Relaxed structures from a DFT study of an O vacancy in amorphous In-Ga-Zn oxide (In:Ga:Zn = 2:1:1)

They can include metastable forms and reference structures, such as a clean host or a free molecule. Learned potentials proposed many of the starting structures, and made any amorphous part.

A periodic cell (Ga18In36O98Zn18, charge +2), relaxed in HSE06:
170
Lattice="13.0742 0 0 0 13.0742 0 0 0 13.0742" pbc="T T T"
O 0.939 3.164 0.126
Zn 1.564 5.145 0.103
Zn 12.938 10.448 0.127
O 8.426 6.056 0.17
In 3.32 9.155 0.312
O 3.047 0.481 0.536
Zn 7.617 4.358 0.508
O 0.08 6.351 0.53
O 9.25 9.882 0.526
In 6.136 1.797 0.57
O 5.764 7.427 0.555
O 11.011 1.856 0.664
Zn 2.719 2.481 0.744
O 8.11 2.453 0.743
Ga 10.627 8.721 0.805
O 2.78 7.271 0.928
Zn 1.752 12.219 0.903
O 12.89 12.389 0.981
In 4.412 5.965 1.226
O 2.986 4.434 1.318
O 6.9 11.216 1.439
In 6.2 9.238 1.491
O 12.105 9.501 1.606
In 12.581 2.963 1.652
O 10.271 12.556 1.654
O 6.042 4.598 1.773
Ga 11.928 6.276 1.849
O 11.303 4.574 1.931
Zn 8.579 6.885 1.94
Zn 8.807 11.241 1.943
In 9.395 1.366 2.077
O 10.461 7.383 2.096
O 4.261 9.513 2.206
O 5.433 1.382 2.396
O 2.36 2.021 2.701
Zn 1.9 7.152 2.662
O 2.463 11.811 2.715
O 7.492 8.312 2.767
In 3.644 0.421 2.88
In 11.96 12.487 2.887
O 12.607 1.407 3.247
O 1.585 8.961 3.178
In 2.779 4.078 3.335
Ga 2.961 10.124 3.308
O 8.14 0.28 3.367
O 0.65 3.877 3.356
Zn 10.083 4.405 3.401
O 8.4 5.418 3.375
O 13.038 6.732 3.353
Ga 6.607 4.689 3.479
O 3.512 6.071 3.467
In 12.635 9.055 3.603
O 9.878 2.533 3.67
O 9.122 10.613 3.741
O 13.021 11.196 4.043
In 6.539 1.271 4.19
Ga 7.993 9.29 4.228
Ga 1.131 2.02 4.303
Ga 13.003 5.168 4.488
O 6.231 6.168 4.602
O 4.765 0.172 4.692
O 6.478 3.304 4.67
O 11.259 4.853 4.921
Ga 1.491 11.8 4.931
O 1.969 0.466 4.972
In 11.208 1.802 5.048
Ga 8.048 6.328 5.019
O 10.881 12.787 4.977
O 2.813 2.948 5.088
O 3.054 10.721 5.068
In 8.826 12.181 5.066
In 4.334 6.786 5.284
O 8.745 7.959 5.256
O 11.693 9.191 5.444
O 6.778 10.143 5.367
Zn 5.646 11.783 5.592
O 13.028 2.464 5.75
O 1.264 5.389 5.694
O 2.69 7.963 5.887
O 7.175 0.081 5.954
Zn 3.609 1.229 5.959
In 11.723 11.194 6.201
O 8.311 5.085 6.321
Zn 2.734 4.286 6.457
O 9.603 10.796 6.644
O 0.65 11.448 6.565
In 6.327 3.961 6.719
In 10.307 4.525 6.713
O 4.454 5.216 6.663
Zn 1.334 7.003 6.708
O 10.121 2.368 6.752
In 10.111 8.605 6.752
In 3.401 9.629 6.846
O 5.074 8.063 7.04
O 5 2.259 7.083
O 5.065 11.025 7.312
O 10.378 6.561 7.431
In 6.59 9.461 7.364
Zn 6.546 0.984 7.59
In 0.139 2.84 7.791
O 3.188 0.291 7.897
O 8.279 8.306 8.023
O 7.627 2.659 8.066
O 2.119 3.562 8.152
O 11.731 4.252 8.159
In 1.345 12.398 8.229
Ga 9.311 1.826 8.308
Zn 8.468 6.263 8.289
O 0.444 6.61 8.273
O 6.674 5.336 8.37
In 4.973 6.441 8.448
O 11.467 8.764 8.419
O 0.134 0.971 8.475
O 2.76 10.583 8.529
Zn 9.467 11.555 8.46
Ga 11.766 6.946 8.611
O 11.384 11.839 8.553
O 8.549 0.158 8.709
In 3.735 2.223 8.847
Ga 4.268 11.996 8.771
O 5.598 0.251 9.177
O 3.124 6.27 9.245
In 1.364 5.167 9.464
O 6.557 9.807 9.468
O 10.541 2.137 9.701
O 9.079 5.026 9.709
O 5.08 3.498 9.837
In 7.305 3.835 9.847
Ga 8.206 9.002 9.797
In 11.866 0.312 9.899
In 11.98 10.164 9.876
Ga 11.339 4.073 10.005
O 9.534 10.251 9.976
O 0.566 11.603 9.957
O 0.128 3.612 10.123
O 11.646 6.131 10.278
In 7.247 0.215 10.434
O 5.327 7.301 10.406
O 2.684 1.779 10.609
O 3.761 11.742 10.593
In 2.036 10.313 10.652
O 0.379 8.939 10.777
Zn 5.198 9.305 10.756
O 8.273 7.588 10.923
O 7.828 2.101 11.002
Ga 3.37 6.841 11.002
O 3.304 8.701 11.284
Zn 0.91 2.326 11.37
O 1.589 6.07 11.375
In 9.782 6.132 11.526
O 7.65 11.609 11.548
O 12.75 0.885 11.635
Ga 4.857 3.992 11.568
In 3.789 0.449 11.693
O 10.567 4.099 11.716
In 12.889 7.23 11.734
O 10.165 0.118 11.781
O 6.66 4.588 11.793
In 9.719 2.228 11.893
In 6.673 6.717 11.923
O 11.64 10.9 11.858
In 9.604 11.097 11.941
O 4.122 5.554 12.137
O 5.803 0.176 12.346
O 10.94 7.731 12.358
O 5.297 10.016 12.625
O 4.511 2.595 12.68
Ga 6.332 11.536 12.812
O 1.829 10.546 12.892
Ga 11.662 0.207 12.969

A periodic cell (Ga18In36O98Zn18, charge +2), relaxed in r2SCAN:
170
Lattice="13.0742 0 0 0 13.0742 0 0 0 13.0742" pbc="T T T"
O 0.91 3.136 0.109
Zn 1.524 5.059 0.054
O 8.439 6.056 0.164
Zn 12.94 10.423 0.168
In 3.385 9.205 0.303
O 3.037 0.471 0.549
O 9.178 9.853 0.533
In 6.119 1.889 0.599
Zn 7.672 4.357 0.551
O 5.769 7.426 0.571
O 11.009 1.823 0.668
O 8.147 2.439 0.711
O 0.118 6.424 0.66
Zn 2.697 2.478 0.759
Ga 10.571 8.715 0.822
O 2.837 7.293 0.869
Zn 1.737 12.216 0.912
O 12.881 12.356 1.004
In 4.419 5.922 1.226
O 2.9 4.467 1.328
In 6.223 9.245 1.501
O 6.876 11.247 1.481
O 12.079 9.456 1.614
O 10.25 12.516 1.616
In 12.559 2.939 1.664
O 6.077 4.536 1.707
O 11.207 4.532 1.883
Ga 11.776 6.244 1.854
Zn 8.491 6.847 1.959
Zn 1.359 7.313 2.047
Zn 8.774 11.241 1.96
In 9.372 1.332 2.078
O 10.361 7.389 2.114
O 4.273 9.497 2.228
O 5.404 1.407 2.41
O 2.353 2.003 2.702
O 2.443 11.759 2.71
O 7.464 8.292 2.801
In 3.636 0.378 2.889
In 11.921 12.451 2.905
O 1.511 8.912 3.078
O 12.6 1.379 3.258
O 0.636 3.874 3.305
O 8.327 5.394 3.345
O 12.884 6.745 3.342
Ga 2.915 10.042 3.295
O 8.103 0.244 3.363
In 2.795 4.048 3.361
Zn 9.983 4.372 3.384
Ga 6.247 4.828 3.519
O 4.249 5.569 3.512
O 9.846 2.501 3.68
In 12.571 9.043 3.651
O 9.168 10.584 3.732
O 13.005 11.163 4.049
In 6.533 1.322 4.201
Ga 8.036 9.256 4.242
Ga 1.134 1.983 4.309
Ga 12.997 5.164 4.439
O 4.77 0.156 4.698
O 6.387 3.364 4.66
O 6.343 6.249 4.798
O 11.257 4.793 4.877
Ga 1.482 11.76 4.92
O 1.977 0.422 4.956
In 11.211 1.791 5.044
Ga 8.164 6.267 5.005
O 10.869 12.767 4.975
O 2.783 2.888 5.122
O 3.026 10.661 5.051
In 8.8 12.15 5.076
O 8.836 7.926 5.233
In 4.404 6.773 5.313
O 6.835 10.165 5.371
O 1.398 5.401 5.499
O 11.709 9.192 5.515
Zn 5.666 11.788 5.587
O 13.04 2.468 5.745
O 2.734 7.936 5.791
O 7.175 0.11 5.965
Zn 3.61 1.198 5.967
O 8.375 5.034 6.337
In 11.71 11.209 6.264
Zn 2.762 4.262 6.451
Zn 1.389 6.956 6.623
O 0.663 11.415 6.569
In 6.353 3.981 6.709
In 10.355 4.491 6.713
O 4.45 5.208 6.721
O 9.563 10.784 6.667
O 10.164 2.328 6.782
In 10.112 8.597 6.78
In 3.41 9.604 6.844
O 5.011 2.254 7.072
O 5.059 8.082 7.101
O 5.078 11.033 7.304
O 10.409 6.542 7.426
In 6.61 9.469 7.37
Zn 6.54 0.99 7.594
In 0.157 2.814 7.797
O 3.194 0.28 7.876
O 8.289 8.285 8.03
O 7.636 2.653 8.063
O 2.13 3.567 8.147
O 11.783 4.264 8.16
O 0.478 6.568 8.173
In 1.352 12.381 8.23
Ga 9.313 1.813 8.322
Zn 8.516 6.239 8.271
O 6.72 5.356 8.381
O 11.485 8.746 8.437
O 0.122 0.943 8.48
In 4.984 6.426 8.491
O 2.767 10.576 8.532
Zn 9.441 11.546 8.475
O 11.37 11.821 8.53
Ga 11.812 6.929 8.588
O 8.542 0.147 8.728
In 3.756 2.214 8.835
Ga 4.277 11.991 8.768
O 5.577 0.279 9.189
O 3.114 6.289 9.284
In 1.364 5.161 9.465
O 6.583 9.827 9.483
O 10.55 2.146 9.714
O 9.156 4.984 9.687
O 5.083 3.528 9.814
In 7.326 3.839 9.844
Ga 8.221 8.987 9.802
In 11.85 0.295 9.916
In 11.969 10.15 9.894
Ga 11.333 4.057 9.999
O 9.55 10.243 9.99
O 0.543 11.601 9.969
O 0.136 3.593 10.136
O 11.7 6.132 10.271
O 5.343 7.312 10.433
In 7.234 0.22 10.454
O 2.671 1.76 10.585
O 3.779 11.733 10.6
In 2.037 10.318 10.658
O 0.397 8.922 10.765
Zn 5.216 9.324 10.751
O 8.3 7.559 10.909
O 7.839 2.108 10.994
Ga 3.371 6.854 11.039
O 3.325 8.718 11.278
Zn 0.918 2.292 11.355
O 1.567 6.059 11.413
In 9.8 6.109 11.517
Ga 4.864 3.995 11.555
O 7.638 11.605 11.569
O 10.192 0.104 11.738
In 3.795 0.46 11.701
O 12.783 0.844 11.653
O 10.617 4.1 11.746
O 6.676 4.568 11.798
In 12.893 7.237 11.751
In 9.718 2.234 11.922
In 6.69 6.706 11.943
O 11.634 10.854 11.902
In 9.592 11.094 11.966
O 4.119 5.544 12.141
O 5.816 0.223 12.369
O 10.955 7.682 12.409
O 5.315 10.04 12.628
O 4.461 2.608 12.673
Ga 6.328 11.579 12.848
O 1.819 10.539 12.899
Ga 11.668 0.175 12.972

A periodic cell (Ga18In36O98Zn18, charge +2), relaxed in r2SCAN:
170
Lattice="13.0742 0 0 0 13.0742 0 0 0 13.0742" pbc="T T T"
Zn 1.546 5.055 0.048
Zn 12.985 10.344 0.037
O 0.918 3.126 0.089
O 8.423 6.054 0.166
In 3.384 9.201 0.278
Zn 7.647 4.35 0.507
O 9.184 9.84 0.531
O 3.063 0.463 0.553
O 11.018 1.773 0.639
In 6.134 1.854 0.562
O 5.771 7.418 0.576
O 8.143 2.447 0.718
Zn 2.706 2.462 0.734
O 0.144 6.397 0.671
O 2.811 7.295 0.805
Ga 10.589 8.717 0.834
Zn 1.733 12.227 0.923
O 12.902 12.362 0.98
O 2.953 4.422 1.271
In 4.402 5.962 1.272
O 6.875 11.23 1.446
In 6.226 9.233 1.494
In 12.557 2.908 1.625
O 12.121 9.46 1.563
O 10.259 12.48 1.579
O 6.063 4.542 1.733
O 11.224 4.522 1.856
Ga 11.81 6.232 1.862
Zn 8.525 6.864 1.935
In 9.4 1.306 2.045
Zn 8.765 11.248 1.959
Zn 1.445 7.258 2.116
O 10.396 7.389 2.135
O 4.275 9.51 2.203
O 5.43 1.393 2.386
O 2.347 2.003 2.687
O 2.426 11.778 2.741
O 7.474 8.277 2.798
In 3.647 0.391 2.863
In 11.945 12.443 2.855
O 1.53 8.912 3.074
O 12.593 1.381 3.241
O 8.13 0.189 3.321
O 0.635 3.883 3.302
In 2.786 4.071 3.316
O 8.388 5.394 3.35
Ga 2.927 10.049 3.283
Zn 10.035 4.343 3.368
O 3.818 5.884 3.431
O 12.92 6.733 3.35
Ga 6.551 4.701 3.469
In 12.588 9.042 3.621
O 9.816 2.481 3.665
O 9.198 10.565 3.716
O 13 11.165 4.049
In 6.562 1.262 4.167
Ga 8.043 9.263 4.225
Ga 1.132 2.001 4.288
Ga 12.993 5.154 4.462
O 4.769 0.159 4.679
O 6.474 3.297 4.651
O 6.287 6.139 4.674
O 11.241 4.8 4.868
Ga 1.505 11.775 4.887
O 1.971 0.448 4.968
In 11.203 1.783 5.023
Ga 8.106 6.296 5.011
O 3.052 10.665 5.039
O 10.869 12.762 4.96
O 2.791 2.927 5.087
In 8.811 12.126 5.067
In 4.356 6.77 5.251
O 8.785 7.938 5.264
O 6.854 10.19 5.349
O 11.714 9.175 5.494
Zn 5.647 11.784 5.573
O 13.028 2.474 5.719
O 1.251 5.369 5.678
O 2.692 7.932 5.848
O 7.184 0.094 5.945
Zn 3.609 1.222 5.942
In 11.736 11.202 6.215
O 8.352 5.062 6.329
Zn 2.739 4.281 6.439
O 0.685 11.411 6.544
In 6.331 3.975 6.691
In 10.343 4.515 6.703
O 4.444 5.211 6.676
Zn 1.343 6.985 6.691
O 9.585 10.774 6.66
O 10.157 2.354 6.754
In 10.128 8.605 6.783
In 3.404 9.604 6.835
O 5.088 8.069 7.023
O 5 2.253 7.053
In 6.621 9.468 7.343
O 5.08 11.026 7.288
O 10.413 6.562 7.428
Zn 6.533 0.983 7.569
In 0.15 2.837 7.762
O 3.198 0.279 7.871
O 7.618 2.655 8.039
O 8.302 8.293 8.033
O 2.129 3.56 8.14
O 11.782 4.296 8.148
In 1.349 12.391 8.208
Ga 9.296 1.826 8.284
Zn 8.495 6.252 8.268
O 0.49 6.659 8.295
O 0.117 0.958 8.438
O 6.701 5.353 8.363
In 4.973 6.439 8.445
O 11.496 8.766 8.478
O 2.78 10.576 8.531
Zn 9.448 11.545 8.462
O 11.37 11.836 8.521
Ga 11.794 6.939 8.617
O 8.55 0.152 8.701
In 3.745 2.211 8.829
Ga 4.285 11.99 8.756
O 5.594 0.271 9.169
O 3.125 6.257 9.274
In 1.363 5.147 9.463
O 6.582 9.826 9.452
O 10.525 2.174 9.675
O 9.135 4.998 9.674
O 5.072 3.523 9.807
In 7.312 3.837 9.827
Ga 8.219 8.998 9.803
In 11.803 0.349 9.851
In 11.945 10.201 9.927
O 0.556 11.58 9.936
Ga 11.319 4.063 9.988
O 9.565 10.246 10.003
O 0.119 3.591 10.125
O 11.672 6.135 10.293
In 7.255 0.219 10.439
O 5.337 7.323 10.397
O 2.654 1.746 10.578
O 3.8 11.736 10.592
Zn 5.204 9.326 10.713
In 2.053 10.346 10.662
O 8.281 7.574 10.918
O 7.814 2.119 10.995
Ga 3.376 6.848 11.023
O 0.288 9.074 11.087
O 3.302 8.716 11.235
Zn 0.893 2.276 11.341
O 1.566 6.061 11.399
Ga 4.858 4.001 11.548
In 9.778 6.114 11.518
O 7.6 11.559 11.515
O 12.717 0.854 11.598
O 10.08 0.136 11.712
In 3.8 0.461 11.691
O 10.594 4.102 11.733
O 6.673 4.575 11.784
In 12.884 7.208 11.78
In 9.71 2.236 11.927
In 6.659 6.712 11.928
O 11.618 11.093 11.934
In 9.549 11.109 11.977
O 4.148 5.566 12.139
O 5.822 0.2 12.346
O 10.94 7.674 12.423
O 4.481 2.587 12.64
O 5.312 10.006 12.601
Ga 6.309 11.549 12.813
Ga 11.642 0.055 12.888
O 1.883 10.591 12.89

A periodic cell (Ga18In36O98Zn18, charge +2), relaxed in HSE06:
170
Lattice="13.0742 0 0 0 13.0742 0 0 0 13.0742" pbc="T T T"
Zn 1.518 5.063 0.043
O 0.907 3.14 0.115
Zn 12.927 10.435 0.14
O 8.436 6.032 0.151
In 3.386 9.217 0.27
O 3.012 0.481 0.514
Zn 7.63 4.343 0.543
O 9.232 9.878 0.494
In 6.104 1.816 0.602
O 0.127 6.449 0.64
O 5.775 7.421 0.561
O 11.006 1.84 0.652
O 8.108 2.416 0.707
Zn 2.707 2.486 0.756
Ga 10.588 8.706 0.782
O 2.86 7.318 0.86
Zn 1.738 12.208 0.887
O 12.867 12.36 0.977
In 4.413 5.928 1.212
O 2.887 4.495 1.339
O 6.894 11.218 1.437
In 6.198 9.239 1.498
O 12.101 9.425 1.585
In 12.558 2.952 1.664
O 6.068 4.583 1.726
O 10.241 12.544 1.659
Ga 11.787 6.264 1.831
O 11.239 4.55 1.882
Zn 8.797 11.213 1.935
Zn 8.489 6.841 1.952
Zn 1.359 7.344 2.013
In 9.36 1.347 2.068
O 10.359 7.39 2.073
O 4.257 9.522 2.195
O 5.388 1.376 2.413
O 2.375 2.019 2.695
O 2.457 11.764 2.676
O 7.467 8.315 2.779
In 3.614 0.381 2.916
In 11.932 12.488 2.887
O 1.506 8.915 3.082
O 12.615 1.393 3.235
O 0.644 3.869 3.315
O 12.877 6.755 3.328
Ga 2.903 10.054 3.274
O 8.097 0.312 3.382
In 2.795 4.049 3.355
Zn 10.003 4.391 3.379
O 8.341 5.404 3.355
Ga 6.224 4.842 3.532
O 4.238 5.56 3.535
O 9.903 2.513 3.637
In 12.573 9.062 3.628
O 9.104 10.61 3.739
O 13 11.18 4.01
In 6.505 1.331 4.204
Ga 8.007 9.259 4.245
Ga 1.134 1.993 4.296
Ga 12.998 5.179 4.417
O 4.769 0.156 4.708
O 6.382 3.373 4.669
O 6.339 6.274 4.784
O 1.988 0.418 4.897
O 11.272 4.789 4.882
Ga 1.462 11.768 4.909
In 11.209 1.804 5.036
Ga 8.159 6.275 5.002
O 2.985 10.652 5.035
In 8.809 12.192 5.048
O 10.869 12.787 4.966
O 2.773 2.889 5.113
O 8.833 7.935 5.223
In 4.404 6.764 5.323
O 6.788 10.116 5.383
O 1.377 5.407 5.502
O 11.698 9.216 5.48
Zn 5.685 11.784 5.596
O 13.039 2.423 5.746
O 2.752 7.934 5.799
O 7.174 0.1 5.956
Zn 3.601 1.2 5.967
In 11.689 11.22 6.237
O 8.379 5.059 6.347
Zn 2.75 4.264 6.438
O 0.621 11.478 6.546
Zn 1.379 6.965 6.609
O 9.576 10.801 6.642
In 6.34 3.974 6.715
In 10.361 4.505 6.704
O 4.443 5.206 6.716
O 10.147 2.349 6.759
In 10.115 8.601 6.756
In 3.413 9.609 6.824
O 5.002 2.258 7.082
O 5.045 8.069 7.12
O 5.062 11.019 7.301
O 10.424 6.548 7.408
In 6.59 9.443 7.372
Zn 6.544 0.994 7.588
In 0.159 2.807 7.782
O 3.181 0.286 7.877
O 8.289 8.281 8.012
O 7.633 2.66 8.059
O 2.118 3.567 8.136
O 11.777 4.237 8.152
Zn 8.496 6.231 8.242
O 0.476 6.572 8.169
In 1.345 12.378 8.221
Ga 9.313 1.826 8.309
O 6.688 5.337 8.365
O 11.48 8.751 8.413
O 0.151 0.957 8.498
In 4.974 6.418 8.491
O 2.744 10.573 8.496
Zn 9.446 11.554 8.456
O 11.373 11.835 8.533
Ga 11.811 6.938 8.578
O 8.549 0.161 8.714
In 3.746 2.225 8.834
Ga 4.263 11.993 8.752
O 5.589 0.25 9.17
O 3.121 6.259 9.292
In 1.361 5.169 9.448
O 6.581 9.797 9.468
O 10.558 2.137 9.695
O 9.104 5.014 9.691
O 5.089 3.495 9.832
In 7.311 3.841 9.84
Ga 8.225 8.976 9.784
In 11.859 0.301 9.898
In 11.981 10.149 9.86
O 0.551 11.582 9.943
Ga 11.364 4.053 9.994
O 9.535 10.244 9.962
O 0.152 3.61 10.133
O 11.689 6.126 10.249
In 7.233 0.229 10.427
O 5.341 7.277 10.441
O 2.702 1.781 10.593
In 2.031 10.297 10.627
O 3.741 11.74 10.569
O 0.396 8.902 10.721
Zn 5.221 9.28 10.738
O 8.296 7.582 10.928
O 7.855 2.104 10.97
Ga 3.367 6.837 11.04
Zn 0.93 2.3 11.349
O 3.319 8.706 11.255
O 1.553 6.06 11.394
In 9.784 6.099 11.5
O 12.793 0.848 11.624
Ga 4.865 3.982 11.565
O 7.662 11.643 11.553
O 10.216 0.104 11.745
In 3.778 0.439 11.689
O 10.598 4.09 11.707
In 12.888 7.234 11.719
O 6.664 4.574 11.788
In 9.721 2.225 11.891
In 6.703 6.703 11.944
O 11.631 10.806 11.852
In 9.608 11.101 11.921
O 4.09 5.519 12.142
O 5.793 0.194 12.35
O 10.96 7.645 12.39
O 5.318 10.029 12.602
O 4.484 2.612 12.703
Ga 6.341 11.556 12.812
O 1.817 10.531 12.87
Ga 11.688 0.221 12.959

A periodic cell (Ga18In36O98Zn18), relaxed in r2SCAN:
170
Lattice="13.0742 0 0 0 13.0742 0 0 0 13.0742" pbc="T T T"
Zn 1.509 5.034 0.046
O 0.928 3.1 0.141
O 8.469 6.077 0.148
Zn 12.916 10.457 0.084
In 3.355 9.364 0.194
Zn 7.705 4.377 0.526
O 9.312 9.885 0.513
O 3.013 0.448 0.561
In 6.167 1.893 0.576
O 0.173 6.458 0.638
O 11.035 1.822 0.695
O 8.195 2.442 0.702
O 5.837 7.395 0.748
Zn 2.723 2.469 0.797
Ga 10.648 8.705 0.792
O 2.943 7.468 0.943
Zn 1.693 12.193 1.008
O 12.825 12.352 0.993
O 2.874 4.495 1.341
In 4.413 5.941 1.28
O 6.864 11.05 1.548
O 12.218 9.375 1.551
O 10.21 12.503 1.639
In 12.591 2.912 1.722
O 6.108 4.418 1.658
O 11.277 4.534 1.846
Ga 11.822 6.251 1.825
Zn 8.498 6.9 1.927
Zn 1.384 7.397 2.01
In 5.882 9.153 1.957
O 4.073 10.25 1.955
Zn 8.761 11.15 1.966
In 9.372 1.318 2.096
O 10.399 7.391 2.08
O 5.459 1.325 2.371
In 3.703 0.292 2.764
O 2.423 1.979 2.777
O 7.53 8.312 2.833
O 2.201 11.96 2.889
In 11.882 12.451 2.904
O 12.643 1.359 3.296
O 0.679 3.906 3.349
O 8.408 5.371 3.261
O 12.899 6.761 3.309
O 1.576 8.85 3.253
O 8.113 0.225 3.377
In 2.844 4.01 3.381
Zn 10.07 4.378 3.359
Ga 6.282 4.721 3.469
O 4.365 5.434 3.48
Ga 3.208 9.655 3.493
In 12.593 9.011 3.648
O 9.934 2.507 3.661
O 9.25 10.56 3.748
O 4.59 8.431 3.76
O 12.9 11.141 4.086
In 6.514 1.255 4.209
Ga 8.096 9.25 4.282
Ga 1.146 1.975 4.385
Ga 13.047 5.228 4.463
O 6.43 3.281 4.626
O 4.689 0.156 4.685
Ga 1.545 11.775 4.687
O 6.467 6.016 4.85
O 11.282 4.902 4.875
Ga 8.274 6.194 4.945
O 10.845 12.76 4.991
In 11.217 1.752 5.082
In 4.646 6.937 5.146
O 3.012 10.612 5.089
In 8.753 12.101 5.097
O 2.729 2.924 5.194
O 8.877 7.874 5.225
O 1.758 0.43 5.279
O 6.933 10.255 5.381
O 1.44 5.634 5.511
O 11.716 9.102 5.514
Zn 5.577 11.793 5.609
O 12.988 2.624 5.729
O 7.165 0.145 5.968
Zn 3.571 1.222 5.98
In 11.747 11.147 6.167
O 8.441 4.99 6.322
Zn 2.737 4.397 6.444
O 0.752 11.175 6.515
In 6.336 4.035 6.622
O 4.407 5.345 6.579
O 9.613 10.752 6.647
In 10.403 4.463 6.704
Zn 1.399 7.167 6.673
O 10.152 2.303 6.797
In 10.095 8.57 6.801
In 2.35 9.499 6.793
O 4.979 8.055 6.999
O 5.022 2.308 7.062
In 6.427 9.499 7.347
O 10.402 6.51 7.445
O 5.322 11.289 7.418
Zn 6.52 1.002 7.618
In 0.202 2.84 7.781
O 3.206 0.349 7.878
O 8.225 8.275 7.985
O 7.633 2.669 8.084
O 2.163 3.583 8.135
In 1.362 12.429 8.054
O 11.764 4.212 8.203
Zn 8.47 6.229 8.207
O 0.456 6.438 8.152
O 0.075 0.933 8.34
Ga 9.286 1.809 8.344
O 6.661 5.354 8.302
In 4.948 6.479 8.405
O 11.499 8.695 8.431
Zn 9.415 11.558 8.425
O 2.783 10.679 8.457
O 11.344 11.828 8.477
Ga 11.819 6.869 8.586
Ga 4.278 12.026 8.744
O 8.496 0.141 8.76
In 3.808 2.222 8.865
O 5.504 0.435 9.29
O 3.131 6.258 9.295
In 1.394 5.137 9.478
O 6.545 9.799 9.461
O 10.542 2.11 9.732
O 9.051 5.053 9.703
Ga 8.181 8.981 9.748
In 7.268 3.87 9.834
In 11.956 10.162 9.82
O 0.526 11.645 9.827
In 11.902 0.265 9.861
O 5.052 3.594 9.857
O 9.524 10.239 9.933
Ga 11.384 3.999 10.038
O 0.174 3.552 10.157
O 11.701 6.094 10.282
O 5.331 7.289 10.448
In 7.186 0.205 10.509
O 2.693 1.746 10.614
In 2.024 10.384 10.558
O 3.78 11.739 10.576
O 0.394 8.952 10.709
Zn 5.185 9.323 10.709
O 7.773 2.121 11.027
Ga 3.404 6.866 11.029
O 8.285 7.64 10.96
O 3.263 8.735 11.202
Zn 0.955 2.25 11.388
O 1.576 6.054 11.416
In 9.776 6.129 11.469
O 12.757 0.842 11.623
Ga 4.87 4.038 11.61
O 7.618 11.576 11.603
In 3.83 0.43 11.718
O 10.58 4.086 11.724
In 12.917 7.255 11.707
O 10.138 0.112 11.787
O 6.669 4.632 11.809
O 11.639 10.906 11.803
In 9.68 2.222 11.925
In 9.587 11.085 11.914
In 6.684 6.798 12.017
O 4.094 5.575 12.2
O 10.984 7.677 12.368
O 5.817 0.135 12.466
O 5.3 9.97 12.546
O 4.478 2.603 12.688
O 1.766 10.657 12.796
Ga 6.333 11.433 12.926
Ga 11.642 0.194 12.957
